Relaxed crystal structures

PdSBr2 (P-1), relaxed in HSE06+D3:
{"group": "P-1", "cell": {"a": 4.143, "b": 6.627, "c": 8.163, "alpha": 104.13, "beta": 108.23, "gamma": 102.6}, "sites": [["Pd", "2i", 0.247, 0.242, 0.5002], ["S", "2i", 0.2956, 0.0178, 0.6707], ["Br", "2i", 0.2591, 0.1964, 0.9248], ["Br", "2i", 0.1799, 0.4616, 0.2916]]}

Cs2PdBr6 (Fm-3m), relaxed in HSE06+D3:
{"group": "Fm-3m", "cell": {"a": 10.496}, "sites": [["Pd", "4a", 0, 0, 0], ["Cs", "8c", 0.25, 0.25, 0.25], ["Br", "24e", 0.2352, 0, 0]]}

K2PdBr6 (Fm-3m), relaxed in HSE06+D3:
{"group": "Fm-3m", "cell": {"a": 10.103}, "sites": [["Pd", "4a", 0, 0, 0], ["K", "8c", 0.25, 0.25, 0.25], ["Br", "24e", 0.2427, 0, 0]]}

Pd2OBr2 (I41/amd), relaxed in HSE06+D3:
{"group": "I4_1/amd", "origin": 2, "cell": {"a": 6.454, "c": 9.673}, "sites": [["Pd", "8c", 0, 0, 0], ["O", "4a", 0, 0.75, 0.125], ["Br", "8e", 0, 0.25, 0.1884]]}

CsPdBr3 (Pm-3m), relaxed in HSE06+D3:
{"group": "Pm-3m", "cell": {"a": 5.179}, "sites": [["Cs", "1a", 0, 0, 0], ["Pd", "1b", 0.5, 0.5, 0.5], ["Br", "3c", 0, 0.5, 0.5]]}

PdIBr (P21), relaxed in HSE06+D3:
{"group": "P2_1", "cell": {"a": 6.132, "b": 4.146, "c": 6.909, "beta": 110.42}, "sites": [["Pd", "2a", -0.001, 0, 0.7417], ["I", "2a", 0.264, 0.3115, 0.0594], ["Br", "2a", 0.7488, 0.6816, 0.4472]]}

PdIBr (P21/c), relaxed in HSE06+D3:
{"group": "P2_1/c", "cell": {"a": 6.208, "b": 8.442, "c": 6.617, "beta": 102.17}, "sites": [["Pd", "4e", 0.2324, 0.1229, 0.9909], ["I", "4e", 0.4703, 0.3313, 0.2205], ["Br", "4e", -0.0115, 0.0765, 0.2328]]}

PdIBr (I41), relaxed in r2SCAN+rVV10:
{"group": "I4_1", "cell": {"a": 11.73, "c": 5.174}, "sites": [["Pd", "8b", -0.0026, 0.7503, 0.125], ["I", "8b", 0.1376, 0.9131, 0.2547], ["Br", "8b", 0.9074, 0.8621, 0.7695]]}

PdIBr (Pmn21), relaxed in HSE06+D3:
{"group": "Pmn2_1", "cell": {"a": 3.669, "b": 7.755, "c": 6.24}, "sites": [["Pd", "2a", 0, 0.2383, 0], ["I", "2a", 0, 0.6293, 0.7363], ["Br", "2a", 0, 0.8816, 0.2808]]}

K2PdBr4 (P4/mmm), relaxed in HSE06+D3:
{"group": "P4/mmm", "cell": {"a": 7.283, "c": 4.181}, "sites": [["Pd", "1a", 0, 0, 0], ["K", "2e", 0, 0.5, 0.5], ["Br", "4j", 0.2368, 0.2368, 0]]}
